Relaxed crystal structures

HfTi4N5 (I4/mmm), relaxed in r2SCAN:
{"group": "I4/mmm", "cell": {"a": 3.047, "c": 21.533}, "sites": [["Hf", "2a", 0, 0, 0], ["Ti", "4e", 0, 0, 0.394], ["Ti", "4e", 0, 0, 0.201], ["N", "2b", 0, 0, 0.5], ["N", "4e", 0, 0, 0.1029], ["N", "4e", 0, 0, 0.2985]]}

Ti9N10 (Cmmm), relaxed in r2SCAN:
{"group": "Cmmm", "cell": {"a": 4.189, "b": 21.229, "c": 4.186}, "sites": [["Ti", "2c", 0.5, 0, 0.5], ["Ti", "4i", 0, 0.4083, 0], ["Ti", "4j", 0, 0.0912, 0.5], ["Ti", "4i", 0, 0.1994, 0], ["Ti", "4j", 0, 0.3015, 0.5], ["N", "2b", 0.5, 0, 0], ["N", "2d", 0, 0, 0.5], ["N", "4i", 0, 0.104, 0], ["N", "4j", 0, 0.4019, 0.5], ["N", "4i", 0, 0.3009, 0], ["N", "4j", 0, 0.1998, 0.5]]}

Hf4Ti10N15 (P4/n), relaxed in r2SCAN:
{"group": "P4/n", "origin": 2, "cell": {"a": 6.838, "c": 12.991}, "sites": [["Hf", "8g", 0.6361, 0.449, 0.09], ["Ti", "2c", 0.25, 0.25, 0.739], ["Ti", "8g", 0.1583, 0.9619, 0.2582], ["Ti", "2c", 0.25, 0.25, 0.4234], ["Ti", "8g", 0.6453, 0.4479, 0.4173], ["N", "2c", 0.25, 0.25, 0.9012], ["N", "8g", 0.1472, 0.9384, 0.0856], ["N", "2c", 0.25, 0.25, 0.2606], ["N", "8g", 0.6496, 0.451, 0.257], ["N", "2c", 0.25, 0.25, 0.581], ["N", "8g", 0.1502, 0.95, 0.4192]]}

HfTiN2 (P63/mmc), relaxed in r2SCAN:
{"group": "P6_3/mmc", "cell": {"a": 3.091, "c": 20.579}, "sites": [["Hf", "4e", 0, 0, 0.1793], ["Ti", "4f", "1/3", "2/3", 0.0594], ["N", "2a", 0, 0, 0], ["N", "4f", "1/3", "2/3", 0.6165], ["N", "2c", "1/3", "2/3", 0.25]]}

HfN (P63/mmc), no spin, relaxed in r2SCAN:
{"group": "P6_3/mmc", "cell": {"a": 3.181, "c": 21.354}, "sites": [["Hf", "4e", 0, 0, 0.1826], ["Hf", "4f", "1/3", "2/3", 0.0631], ["N", "2a", 0, 0, 0], ["N", "4f", "1/3", "2/3", 0.623], ["N", "2c", "1/3", "2/3", 0.25]]}
